Relaxed surfaces of Sr6Mg23Li (Fm-3m)

Miller indices refer to the conventional cell with roughly a = 15.0 Å. A slab's termination, or an adsorbate's site, needn't be the most stable one. Unless it was free, the lattice is the bulk crystal's, which may come from another functional.

A (100) slab (2 Li, 46 Mg and 12 Sr atoms), relaxed in r2SCAN with the first 25 atoms held:
60
Lattice="10.6104 0 0 0 10.6104 0 0 0 28.5495" pbc="T T F"
Mg 5.305 2.681 11.491
Mg 2.681 5.305 11.491
Mg 7.93 5.305 11.491
Mg 5.305 7.93 11.491
Li 0 0 13.347
Mg 5.305 0 13.347
Sr 2.325 2.325 13.347
Sr 8.285 2.325 13.347
Mg 0 5.305 13.347
Mg 5.305 5.305 13.347
Sr 2.325 8.285 13.347
Sr 8.285 8.285 13.347
Mg 5.305 2.681 15.203
Mg 2.681 5.305 15.203
Mg 7.93 5.305 15.203
Mg 5.305 7.93 15.203
Mg 3.699 0 15.962
Mg 6.912 0 15.962
Mg 0 3.699 15.962
Mg 0 6.912 15.962
Sr 0 0 16.635
Mg 2.653 2.653 17.098
Mg 7.958 2.653 17.098
Mg 2.653 7.958 17.098
Mg 7.958 7.958 17.098
Mg 2.45 0 7.937
Mg 8.161 0 7.937
Mg 0 2.45 7.937
Mg 0 8.161 7.937
Mg 5.305 1.528 8.51
Mg 1.528 5.305 8.51
Mg 9.082 5.305 8.51
Mg 5.305 9.082 8.51
Sr 5.305 5.305 8.985
Mg 2.688 2.688 9.59
Mg 7.923 2.688 9.59
Mg 2.688 7.923 9.59
Mg 7.923 7.923 9.59
Sr 0 0 10.283
Mg 3.67 0 10.796
Mg 6.94 0 10.796
Mg 0 3.67 10.796
Mg 0 6.94 10.796
Sr 5.305 5.305 17.919
Mg 5.305 1.622 18.232
Mg 1.622 5.305 18.232
Mg 8.988 5.305 18.232
Mg 5.305 8.988 18.232
Mg 2.668 0 18.908
Mg 7.942 0 18.908
Mg 0 2.668 18.908
Mg 0 7.942 18.908
Mg 0 0 20.432
Mg 5.305 0 20.796
Mg 0 5.305 20.796
Sr 2.899 2.899 20.861
Sr 7.712 2.899 20.861
Sr 2.899 7.712 20.861
Sr 7.712 7.712 20.861
Li 5.305 5.305 22.192

A (100) slab (2 Li, 46 Mg and 12 Sr atoms), relaxed in r2SCAN with the first 26 atoms held:
60
Lattice="10.6104 0 0 0 10.6104 0 0 0 30.4054" pbc="T T F"
Li 0 0 13.347
Mg 5.305 0 13.347
Sr 2.325 2.325 13.347
Sr 8.285 2.325 13.347
Mg 0 5.305 13.347
Mg 5.305 5.305 13.347
Sr 2.325 8.285 13.347
Sr 8.285 8.285 13.347
Mg 5.305 2.681 15.203
Mg 2.681 5.305 15.203
Mg 7.93 5.305 15.203
Mg 5.305 7.93 15.203
Mg 3.699 0 15.962
Mg 6.912 0 15.962
Mg 0 3.699 15.962
Mg 0 6.912 15.962
Sr 0 0 16.635
Mg 2.653 2.653 17.098
Mg 7.958 2.653 17.098
Mg 2.653 7.958 17.098
Mg 7.958 7.958 17.098
Sr 5.305 5.305 17.561
Mg 5.305 1.606 18.234
Mg 1.606 5.305 18.234
Mg 9.004 5.305 18.234
Mg 5.305 9.004 18.234
Mg 10.39 7.962 7.897
Mg 7.962 10.39 7.897
Mg 5.341 1.53 8.519
Mg 1.53 5.341 8.519
Mg 9.052 5.259 8.573
Mg 5.259 9.052 8.573
Sr 5.303 5.303 8.864
Mg 7.942 2.643 9.575
Mg 2.643 7.942 9.575
Mg 2.802 2.802 9.67
Mg 7.862 7.862 9.652
Sr 0.146 0.146 9.955
Mg 3.697 0.036 10.755
Mg 0.036 3.697 10.755
Mg 10.606 6.988 10.826
Mg 6.988 10.606 10.826
Mg 5.348 2.757 11.484
Mg 2.757 5.348 11.484
Mg 7.842 5.283 11.475
Mg 5.283 7.842 11.475
Mg 2.8 0.018 18.937
Mg 0.018 2.8 18.937
Mg 10.458 7.935 19.065
Mg 7.935 10.458 19.065
Li 7.195 7.195 19.946
Mg 0.163 0.163 20.26
Sr 3.208 3.208 20.707
Sr 7.579 3.011 20.81
Sr 3.011 7.579 20.81
Mg 10.507 5.344 20.969
Mg 5.344 10.507 20.969
Mg 2.431 0.185 22.226
Mg 0.185 2.431 22.226
Sr 8.968 8.968 22.316

A (210) slab (4 Li, 92 Mg and 24 Sr atoms), relaxed in r2SCAN with the first 43 atoms held:
120
Lattice="15.0054 0 0 -7.5027 16.7765 0 0 0 28.4051" pbc="T T F"
Sr 7.503 13.007 11.696
Mg 0 5.033 11.903
Mg 7.503 5.033 11.903
Mg -3.751 13.421 11.903
Mg 3.751 13.421 11.903
Sr 0 13.835 12.11
Mg 4.887 3.509 12.411
Mg 10.118 3.509 12.411
Mg -1.856 10.896 12.715
Mg 1.856 10.896 12.715
Mg 1.856 2.49 12.751
Mg 13.149 2.49 12.751
Sr 7.503 8.595 13.167
Mg 2.615 5.541 13.427
Mg 12.39 5.541 13.427
Mg 0 0 13.581
Sr 4.214 0 13.581
Li 7.503 0 13.581
Sr 10.791 0 13.581
Mg -3.751 8.388 13.581
Mg 3.751 8.388 13.581
Mg -4.887 11.236 13.734
Mg 4.887 11.236 13.734
Sr 0 8.181 13.994
Mg 5.647 5.881 14.446
Mg 9.359 5.881 14.446
Mg -5.647 14.287 14.411
Mg 5.647 14.287 14.411
Mg -2.615 13.268 14.75
Mg 2.615 13.268 14.75
Sr 7.503 2.941 15.051
Mg 3.751 3.355 15.258
Mg 11.254 3.355 15.258
Mg 0 11.744 15.258
Mg 7.503 11.744 15.258
Sr 0 3.769 15.465
Mg -2.615 10.22 15.766
Mg 2.615 10.22 15.766
Mg 1.856 0.83 16.071
Mg 13.149 0.83 16.071
Mg 5.647 9.201 16.106
Mg 9.359 9.201 16.106
Sr 0 15.306 16.522
Mg 5.783 0.992 8.002
Mg 9.222 0.992 8.002
Mg -4.791 16.518 8.121
Mg 4.791 16.518 8.121
Mg -1.676 9.333 8.16
Mg 1.676 9.333 8.16
Sr 0 6.235 8.352
Li 7.503 11.872 8.35
Mg 3.726 6.878 8.588
Mg 11.28 6.878 8.588
Mg 7.503 15.099 8.627
Mg 0 15.145 8.74
Sr 7.503 7.29 8.867
Mg -4.847 13.537 9.036
Mg 4.847 13.537 9.036
Mg 5.608 4.165 9.335
Mg 9.398 4.165 9.335
Mg -1.801 12.435 9.402
Mg 1.801 12.435 9.402
Sr 0 1.936 9.663
Mg -2.618 15.576 10.109
Mg 2.618 15.576 10.109
Mg 3.726 1.702 10.226
Mg 11.28 1.702 10.226
Sr -4.47 10.095 10.27
Sr 4.47 10.095 10.27
Mg 2.619 4.575 10.366
Mg 12.386 4.575 10.366
Mg 0 10.085 10.525
Sr 7.503 1.518 10.8
Mg -1.877 7.611 11.07
Mg 1.877 7.611 11.07
Mg -5.692 15.988 11.128
Mg 5.692 15.988 11.128
Mg 4.895 6.534 11.39
Mg 10.11 6.534 11.39
Mg 7.503 6.705 16.767
Sr 3.113 6.753 16.848
Sr 11.892 6.753 16.848
Mg -4.885 12.216 16.803
Mg 4.885 12.216 16.803
Mg -3.787 15.135 16.954
Mg 3.787 15.135 16.954
Mg 4.864 1.24 17.115
Mg 10.141 1.24 17.115
Sr 7.503 14.79 17.504
Mg 5.623 4.333 17.729
Mg 9.382 4.333 17.729
Mg -1.957 12.582 17.71
Mg 1.957 12.582 17.71
Mg 2.481 3.295 18.147
Mg 12.524 3.295 18.147
Li 0 5.792 18.202
Sr 0 9.771 18.308
Mg 0 1.513 18.448
Mg 7.503 1.84 18.646
Mg -3.69 9.913 18.694
Mg 3.69 9.913 18.694
Sr 7.503 10.61 18.873
Mg 2.644 0.223 19.233
Mg 12.361 0.223 19.233
Mg 5.701 7.492 19.162
Mg 9.305 7.492 19.162
Mg -1.782 16.122 19.478
Mg 1.782 16.122 19.478
Mg 0 13.598 19.782
Mg 4.79 2.315 20.105
Mg 10.215 2.315 20.105
Mg -1.8 7.367 20.109
Mg 1.8 7.367 20.109
Mg 3.819 5.153 20.206
Mg 11.187 5.153 20.206
Sr -4.228 13.497 20.187
Sr 4.228 13.497 20.187
Sr 7.503 4.814 20.73
Li 7.503 16.13 20.687
Sr 0 4.029 20.87

A (111) slab (2 Li, 46 Mg and 12 Sr atoms), relaxed in r2SCAN with the first 30 atoms held:
60
Lattice="10.6104 0 0 -5.3052 9.1889 0 0 0 32.3339" pbc="T T F"
Mg 5.305 0.032 12.077
Mg 2.681 4.578 12.077
Mg 7.93 4.578 12.077
Mg 0 6.126 12.951
Mg 0 3.063 13.149
Mg 5.305 3.063 13.149
Mg -2.653 7.657 13.149
Mg 2.653 7.657 13.149
Mg 0 0 13.347
Mg 2.681 1.548 14.22
Mg 7.93 1.548 14.22
Mg 5.305 6.094 14.22
Sr -2.325 4.783 15.582
Sr 2.325 4.783 15.582
Sr 0 8.811 15.582
Mg 0 1.855 15.971
Mg -3.699 8.261 15.971
Mg 3.699 8.261 15.971
Mg 5.305 3.063 16.363
Mg 2.653 1.531 17.481
Mg 7.958 1.531 17.481
Li 0 6.126 17.481
Mg 5.305 6.126 17.481
Mg 0 0 18.598
Mg 5.305 1.208 18.991
Mg 3.699 3.99 18.991
Mg 6.912 3.99 18.991
Sr 0 3.441 19.379
Sr -2.325 7.468 19.379
Sr 2.325 7.468 19.379
Li 0 0 7.891
Mg 0 6.126 8.009
Mg 5.305 0.083 8.927
Mg 2.725 4.553 8.927
Mg 7.886 4.553 8.927
Mg 5.305 3.063 10.017
Mg 0 4.241 10.333
Mg -1.632 7.068 10.333
Mg 1.632 7.068 10.333
Sr 2.211 1.276 10.647
Sr 8.4 1.276 10.647
Sr 5.305 6.636 10.647
Mg 2.606 1.504 20.754
Mg 8.005 1.504 20.754
Mg 5.305 6.18 20.754
Mg 5.305 3.063 21.607
Mg 5.305 0.037 21.834
Mg 2.684 4.576 21.834
Mg 7.926 4.576 21.834
Mg 0 0 21.883
Mg 0 6.126 21.893
Mg 0 3.068 22.829
Mg -2.648 7.655 22.829
Mg 2.648 7.655 22.829
Sr 2.989 1.726 24.26
Sr 7.621 1.726 24.26
Sr 5.305 5.738 24.26
Mg -1.56 5.225 24.57
Mg 1.56 5.225 24.57
Mg 0 7.927 24.57

A (110) slab (2 Li, 46 Mg and 12 Sr atoms), relaxed in r2SCAN with the first 28 atoms held:
60
Lattice="10.6104 0 0 0 15.0054 0 0 0 24.4039" pbc="T T F"
Sr 2.325 7.503 10.025
Sr 8.285 7.503 10.025
Mg 0 1.856 10.325
Mg 0 13.149 10.325
Mg 2.653 3.751 10.353
Mg 7.958 3.751 10.353
Mg 5.305 5.647 10.381
Mg 5.305 9.359 10.381
Mg 2.653 11.254 10.353
Mg 7.958 11.254 10.353
Sr 2.98 0 10.68
Sr 7.631 0 10.68
Mg 0 4.887 11.399
Mg 0 10.118 11.399
Mg 0 0 13.005
Li 5.305 0 13.005
Mg 1.606 2.615 13.005
Mg 9.004 2.615 13.005
Sr 5.305 3.289 13.005
Mg 2.681 5.647 13.005
Mg 7.93 5.647 13.005
Mg 0 7.503 13.005
Mg 5.305 7.503 13.005
Mg 2.681 9.359 13.005
Mg 7.93 9.359 13.005
Sr 5.305 11.717 13.005
Mg 1.606 12.39 13.005
Mg 9.004 12.39 13.005
Li 0 7.503 6.848
Mg 3.681 4.836 7.663
Mg 6.93 4.836 7.663
Mg 3.681 10.169 7.663
Mg 6.93 10.169 7.663
Mg 2.666 1.749 7.777
Mg 7.945 1.749 7.777
Sr 0 4.115 7.752
Mg 5.305 7.503 7.784
Sr 0 10.891 7.752
Mg 2.666 13.257 7.777
Mg 7.945 13.257 7.777
Mg 0 0 7.888
Mg 5.305 0 7.877
Mg 5.305 2.617 9.318
Mg 5.305 12.389 9.318
Mg 0 4.908 14.608
Mg 0 10.097 14.608
Sr 2.956 0 15.434
Sr 7.655 0 15.434
Mg 5.305 5.744 15.527
Mg 5.305 9.261 15.527
Mg 0 1.97 15.612
Mg 2.67 3.807 15.63
Mg 7.941 3.807 15.63
Mg 2.67 11.198 15.63
Mg 7.941 11.198 15.63
Mg 0 13.035 15.612
Sr 2.268 7.503 16.001
Sr 8.342 7.503 16.001
Mg 5.305 2.639 16.46
Mg 5.305 12.366 16.46

A (331) slab (3 Li, 69 Mg and 18 Sr atoms), relaxed in r2SCAN with the first 35 atoms held:
90
Lattice="10.6104 0 0 5.3052 23.1248 0 0 0 25.7274" pbc="T T F"
Mg 2.625 0.628 11.026
Mg 7.986 0.628 11.026
Sr 8.285 10.27 11.142
Sr 12.936 10.27 11.142
Mg 5.305 12.158 11.062
Mg 5.305 5.348 11.564
Sr 5.305 21.457 11.567
Mg 9.004 20.802 11.722
Mg 12.217 20.802 11.722
Mg 5.305 8.545 11.914
Mg 10.61 13.131 11.879
Mg 2.653 6.694 12.322
Mg 7.958 6.694 12.322
Li 5.305 18.256 12.322
Mg 10.61 18.256 12.322
Mg 10.61 4.843 12.729
Mg 5.305 0.257 12.764
Mg 9.004 15.711 12.922
Mg 12.217 15.711 12.922
Mg 10.61 8.04 13.079
Sr 5.305 15.056 13.076
Sr 2.98 3.118 13.501
Sr 7.631 3.118 13.501
Mg 10.61 1.23 13.581
Mg 7.93 12.76 13.617
Mg 13.291 12.76 13.617
Mg 5.305 10.954 14.043
Mg 10.61 10.954 14.043
Mg 7.958 22.516 14.043
Mg 13.263 22.516 14.043
Mg 2.681 9.147 14.469
Mg 7.93 9.147 14.469
Mg 10.61 20.678 14.505
Sr 7.631 18.79 14.585
Sr 13.59 18.79 14.585
Li 8.137 9.511 7.714
Sr 7.655 1.83 7.811
Mg 3.768 12.299 8.322
Mg 6.886 12.269 8.307
Sr 10.597 12.717 8.324
Mg 5.308 20.022 8.359
Mg 5.392 4.654 8.528
Mg 0.096 0.095 8.746
Mg 7.959 21.288 8.94
Mg 13.278 21.379 8.872
Mg 5.286 9.727 8.986
Mg 5.318 14.814 9.322
Mg 10.615 19.565 9.336
Mg 6.935 7.186 9.428
Mg 3.733 7.11 9.471
Sr 10.61 6.671 9.642
Mg 10.641 22.654 9.648
Sr 7.641 17.666 9.906
Sr 13.588 17.687 9.908
Mg 2.674 4.143 10.166
Mg 7.969 4.279 10.262
Mg 10.617 15.834 10.257
Mg 5.323 2.426 10.588
Mg 7.973 13.991 10.598
Mg 13.243 13.99 10.578
Mg 10.557 2.521 10.664
Sr 5.313 6.632 14.994
Mg 10.605 13.867 15.023
Mg 1.594 6.193 15.119
Mg 9.028 6.193 15.117
Mg 5.31 21.665 15.349
Mg 10.611 16.976 15.573
Mg 10.619 3.604 15.769
Mg 7.919 15.17 15.795
Mg 13.299 15.172 15.786
Mg 5.304 13.265 16.086
Mg 10.601 8.808 16.221
Sr 5.326 0.585 16.435
Mg 1.63 1.052 16.42
Mg 8.994 1.094 16.418
Mg 5.305 16.487 16.561
Mg 5.302 9.718 16.824
Sr 8.326 11.613 16.972
Sr 12.881 11.627 16.964
Mg 7.981 21.211 16.997
Mg 13.255 21.218 16.984
Li 7.81 4.229 17.119
Mg 7.815 7.862 17.347
Mg 5.309 19.397 17.322
Mg 10.621 19.602 17.255
Mg 2.752 7.903 17.374
Sr 3.081 4.21 17.705
Mg 10.578 6.179 17.73
Mg 8.097 17.812 17.665
Mg 13.136 17.808 17.662

A (311) slab (3 Li, 69 Mg and 18 Sr atoms), relaxed in r2SCAN with the first 38 atoms held:
90
Lattice="10.6104 0 0 -5.3052 17.5953 0 0 0 28.9729" pbc="T T F"
Mg -3.699 13.912 12.121
Mg 3.699 13.912 12.121
Mg 0 7.998 12.224
Mg 5.305 7.998 12.224
Mg -2.653 16.796 12.224
Mg 2.653 16.796 12.224
Mg 3.699 2.084 12.328
Mg 6.912 2.084 12.328
Mg 5.305 4.832 12.784
Sr 0 1.797 12.937
Sr -2.325 10.693 13.495
Sr 2.325 10.693 13.495
Mg 0 17.257 13.698
Mg 0 5.43 13.905
Mg 2.681 7.207 13.903
Mg 7.93 7.207 13.903
Mg 5.305 16.013 13.951
Mg 2.653 3.999 14.486
Mg 7.958 3.999 14.486
Li 0 12.797 14.486
Mg 5.305 12.797 14.486
Mg 5.305 9.581 15.022
Mg 2.625 0.791 15.07
Mg 7.986 0.791 15.07
Mg 5.305 2.568 15.068
Mg 0 8.336 15.275
Sr -2.325 14.9 15.478
Sr 2.325 14.9 15.478
Sr 5.305 6.201 16.036
Mg 0 3.165 16.189
Mg -1.606 5.914 16.645
Mg 1.606 5.914 16.645
Mg 0 0 16.749
Mg 5.305 0 16.749
Mg -2.653 8.798 16.749
Mg 2.653 8.798 16.749
Mg 3.699 11.681 16.852
Mg 6.912 11.681 16.852
Mg -1.549 9.913 7.91
Li -0.344 4.627 8.018
Mg 7.909 7.01 8.001
Mg 1.538 9.975 7.98
Sr 5.337 9.768 8.348
Mg -0.008 15.954 8.301
Mg -0.009 12.779 8.4
Sr 2.285 1.104 9.069
Sr 8.314 1.132 9.081
Mg 0.034 7.55 9.178
Mg 5.31 13.393 9.429
Mg -2.677 15.044 9.375
Mg 2.672 15.044 9.381
Mg 5.331 6.383 9.657
Mg -2.703 11.907 9.944
Mg 5.315 3.269 9.966
Mg 2.719 11.903 9.952
Mg 2.738 8.681 10.545
Mg 5.303 0.134 10.629
Mg 7.899 8.731 10.628
Mg -0.009 10.545 10.629
Mg 5.306 16.281 10.655
Sr 2.177 5.123 10.923
Sr 8.422 5.141 10.98
Sr 0.002 14.212 11.522
Mg 5.316 11.112 11.659
Mg 5.309 14.459 17.349
Sr -0.001 11.405 17.374
Sr 3.12 2.847 17.994
Sr 7.489 2.853 18.037
Mg 5.306 9.278 18.146
Mg -0.008 15.049 18.316
Mg -2.718 16.854 18.342
Mg 2.74 16.898 18.43
Mg 0 8.038 18.491
Mg 0.01 4.783 19.023
Mg -2.677 13.632 19.037
Mg 2.685 13.636 19.031
Mg 0.035 1.631 19.318
Mg 5.305 12.174 19.549
Mg -2.583 10.449 19.589
Mg 2.576 10.446 19.598
Mg 5.351 0.424 19.795
Sr 3.115 6.766 19.892
Sr 7.471 6.777 19.888
Mg -0.008 12.795 20.494
Sr 5.328 15.824 20.632
Mg 2.601 0.981 20.958
Li 4.992 3.321 20.955
Mg 1.549 15.594 20.981
Mg -1.553 15.663 21.035
Mg 5.283 9.519 21.066

A (310) slab (5 Li, 115 Mg and 30 Sr atoms), relaxed in r2SCAN with the first 60 atoms held:
150
Lattice="15.0054 0 0 0 23.7255 0 0 0 27.2628" pbc="T T F"
Mg 0 4.745 11.727
Mg 7.503 4.745 11.727
Mg 1.856 10.664 11.702
Mg 13.149 10.664 11.702
Li 0 16.608 11.727
Sr 3.289 16.608 11.727
Mg 7.503 16.608 11.727
Sr 11.717 16.608 11.727
Mg 1.856 22.552 11.752
Mg 13.149 22.552 11.752
Mg 4.887 3.308 12.445
Mg 10.118 3.308 12.445
Sr 7.503 8.45 12.474
Mg 4.887 11.144 12.662
Mg 10.118 11.144 12.662
Sr 0 19.728 12.767
Mg 1.856 2.348 12.925
Mg 13.149 2.348 12.925
Mg 3.751 8.304 12.913
Mg 11.254 8.304 12.913
Mg 5.647 14.26 12.9
Mg 9.359 14.26 12.9
Mg 3.751 20.167 12.913
Mg 11.254 20.167 12.913
Sr 7.503 20.606 13.059
Mg 2.615 5.464 13.164
Mg 12.39 5.464 13.164
Sr 0 8.158 13.352
Mg 2.615 13.3 13.381
Mg 12.39 13.3 13.381
Mg 0 0 14.099
Sr 4.214 0 14.099
Li 7.503 0 14.099
Sr 10.791 0 14.099
Mg 5.647 5.944 14.124
Mg 9.359 5.944 14.124
Mg 0 11.863 14.099
Mg 7.503 11.863 14.099
Mg 5.647 17.782 14.074
Mg 9.359 17.782 14.074
Mg 2.615 10.426 14.818
Mg 12.39 10.426 14.818
Sr 0 15.568 14.847
Mg 2.615 18.262 15.035
Mg 12.39 18.262 15.035
Sr 7.503 3.12 15.139
Mg 3.751 3.559 15.286
Mg 11.254 3.559 15.286
Mg 5.647 9.465 15.298
Mg 9.359 9.465 15.298
Mg 3.751 15.422 15.286
Mg 11.254 15.422 15.286
Mg 1.856 21.378 15.273
Mg 13.149 21.378 15.273
Sr 0 3.998 15.432
Mg 4.887 12.581 15.536
Mg 10.118 12.581 15.536
Sr 7.503 15.275 15.724
Mg 4.887 20.417 15.753
Mg 10.118 20.417 15.753
Li 7.825 10.491 7.313
Sr 7.499 17.927 7.692
Mg 10.128 12.723 7.834
Mg 4.833 20.55 8.023
Mg 10.166 20.554 8.016
Sr 15.003 5.703 8.134
Mg 3.811 5.928 8.294
Mg 11.201 5.902 8.285
Mg 3.852 17.646 8.332
Mg 11.135 17.652 8.317
Mg 13.265 11.872 8.407
Mg 5.734 23.708 8.361
Mg 9.266 23.707 8.36
Sr 7.508 6.559 8.47
Mg 1.585 11.866 8.477
Mg 12.451 14.934 8.538
Sr 14.992 17.77 8.477
Mg 2.479 14.935 8.598
Mg 2.678 22.69 8.682
Mg 12.318 22.686 8.68
Mg 5.662 3.469 9.34
Mg 9.344 3.458 9.331
Sr 10.716 9.442 9.336
Sr 4.315 9.462 9.318
Mg 7.499 21.276 9.332
Mg 14.975 9.414 9.515
Mg 9.249 15.339 9.457
Mg 5.728 15.366 9.504
Mg 15.003 21.457 9.457
Sr 0 1.362 9.944
Mg 2.563 19.864 10.074
Mg 12.436 19.862 10.075
Mg 2.596 4.034 10.302
Mg 12.411 4.027 10.312
Sr 7.521 12.369 10.387
Mg 3.737 1.18 10.516
Mg 11.266 1.179 10.513
Mg 3.799 12.989 10.483
Mg 13.104 7.144 10.604
Mg 1.903 7.168 10.605
Mg 11.242 13.038 10.608
Mg 5.694 18.912 10.569
Mg 9.306 18.907 10.566
Sr 14.987 13.539 10.844
Mg 4.907 22.04 10.856
Mg 10.095 22.041 10.854
Sr 7.5 1.036 11.111
Mg 4.905 6.162 11.058
Mg 10.102 6.152 11.06
Mg 7.495 7.066 16.168
Mg 7.501 18.923 16.329
Mg 1.848 1.144 16.442
Mg 13.18 1.132 16.365
Sr 2.997 7.147 16.406
Sr 12.01 7.141 16.402
Mg 1.92 12.967 16.417
Mg 13.091 12.97 16.417
Mg 15.003 19.077 16.512
Mg 4.837 17.515 17.231
Mg 10.166 17.515 17.223
Mg 4.857 1.708 17.419
Mg 10.131 1.719 17.43
Sr 7.509 22.837 17.353
Mg 9.387 4.994 17.545
Sr 0.004 10.215 17.519
Mg 5.595 4.98 17.556
Mg 3.765 22.549 17.629
Mg 3.827 10.619 17.683
Mg 11.174 10.62 17.67
Mg 1.755 16.707 17.658
Mg 13.253 16.7 17.653
Mg 11.251 22.535 17.679
Sr 7.501 11.328 17.819
Mg 2.704 19.705 17.9
Mg 12.299 19.685 17.9
Mg 2.622 3.91 18.076
Mg 12.327 3.906 18.141
Sr 14.993 22.357 18.233
Mg 5.822 8.211 18.379
Mg 9.179 8.2 18.377
Mg 0.015 14.245 18.352
Mg 7.497 2.67 18.538
Mg 14.986 2.424 18.648
Li 14.991 5.635 18.582
Sr 4.205 14.269 18.721
Sr 10.787 14.274 18.705
Mg 9.176 20.043 18.69
Mg 5.824 20.061 18.691
Li 7.496 17.257 18.868
Mg 12.399 1.051 19.398

A (211) slab (4 Li, 92 Mg and 24 Sr atoms), relaxed in r2SCAN with the first 44 atoms held:
120
Lattice="10.6104 0 0 0 25.99 0 0 0 27.1021" pbc="T T F"
Mg 2.653 0 11.367
Mg 7.958 0 11.367
Mg 2.681 9.735 11.383
Mg 7.93 9.735 11.383
Mg 2.653 12.995 11.367
Mg 7.958 12.995 11.367
Mg 2.625 16.255 11.351
Mg 7.986 16.255 11.351
Sr 2.98 19.76 11.556
Sr 7.631 19.76 11.556
Mg 0 11.485 11.69
Mg 3.699 2.822 11.971
Mg 6.912 2.822 11.971
Sr 0 2.433 12.521
Mg 5.305 0.198 12.898
Mg 5.305 5.449 12.898
Mg 0 8.663 12.898
Mg 5.305 8.663 12.898
Mg 5.305 11.878 12.898
Mg 5.305 17.128 12.898
Mg 0 18.398 12.866
Mg 0 21.658 12.898
Li 5.305 21.658 12.898
Mg 0 24.919 12.931
Sr 0 14.894 13.276
Mg 3.699 14.505 13.826
Mg 6.912 14.505 13.826
Mg 0 5.842 14.106
Sr 2.98 23.557 14.241
Sr 7.631 23.557 14.241
Mg 2.625 1.071 14.446
Mg 7.986 1.071 14.446
Mg 2.653 4.332 14.43
Mg 7.958 4.332 14.43
Mg 2.681 7.592 14.414
Mg 7.93 7.592 14.414
Mg 2.653 17.327 14.43
Mg 7.958 17.327 14.43
Sr 2.325 11.096 14.619
Sr 8.285 11.096 14.619
Mg 5.305 2.822 14.753
Mg 1.606 20.148 15.034
Mg 9.004 20.148 15.034
Sr 5.305 19.76 15.584
Mg 3.667 5.889 7.882
Mg 6.943 5.889 7.882
Mg 0 23.206 8.028
Li 0 6.305 8.056
Sr 2.925 14.854 8.169
Sr 7.685 14.854 8.169
Mg 2.645 21.645 8.354
Mg 7.966 21.645 8.354
Mg 2.627 24.868 8.436
Mg 7.983 24.868 8.436
Mg 2.696 8.651 8.468
Mg 7.914 8.651 8.468
Mg 2.528 18.476 8.529
Mg 8.082 18.476 8.529
Sr 2.206 2.578 8.683
Sr 8.404 2.578 8.683
Mg 5.305 20.104 8.694
Mg 1.579 11.493 8.885
Mg 9.032 11.493 8.885
Sr 5.305 11.182 9.336
Mg 0 20.42 9.643
Mg 5.305 17.257 9.694
Mg 5.305 0.975 9.79
Mg 5.305 4.27 9.828
Mg 0 8.936 9.811
Mg 0 25.809 9.811
Mg 0 14.037 9.919
Mg 0 17.183 9.897
Mg 5.305 7.613 9.989
Sr 5.305 23.478 10.205
Mg 1.588 23.131 10.792
Mg 9.022 23.131 10.792
Mg 5.305 14.514 11.021
Sr 2.176 6.126 11.111
Sr 8.435 6.126 11.111
Mg 5.305 9.685 15.847
Mg 5.305 16.138 15.836
Mg 0 25.958 15.765
Mg 5.305 0.016 15.925
Mg 0 3.154 15.941
Mg 5.305 12.831 15.959
Mg 0 17.63 15.959
Mg 0 22.856 15.977
Mg 0 8.608 16.143
Sr 5.305 6.158 16.294
Li 0 12.221 16.814
Mg 1.642 5.862 16.877
Mg 8.968 5.862 16.877
Mg 5.305 23.177 17.143
Sr 2.243 15.1 17.309
Sr 8.368 15.1 17.309
Mg 2.56 25.042 17.427
Mg 8.051 25.042 17.427
Mg 2.666 21.807 17.499
Mg 7.944 21.807 17.499
Sr 3.111 2.552 17.746
Sr 7.499 2.552 17.746
Mg 2.779 8.707 17.655
Mg 7.831 8.707 17.655
Mg 2.671 18.638 17.663
Mg 7.939 18.638 17.663
Mg 0 20.336 17.776
Mg 2.95 11.803 17.923
Mg 7.661 11.803 17.923
Mg 0 1.039 18.579
Mg 5.305 17.171 18.592
Mg 5.305 13.807 18.777
Mg 5.305 20.393 18.766
Mg 0 4.127 18.879
Mg 5.305 10.357 18.852
Mg 0 17.577 18.936
Mg 5.305 25.751 18.914
Mg 0 7.188 18.991
Sr 0 23.606 19.384
Li 5.305 7.472 19.502
Sr 0 10.569 19.487
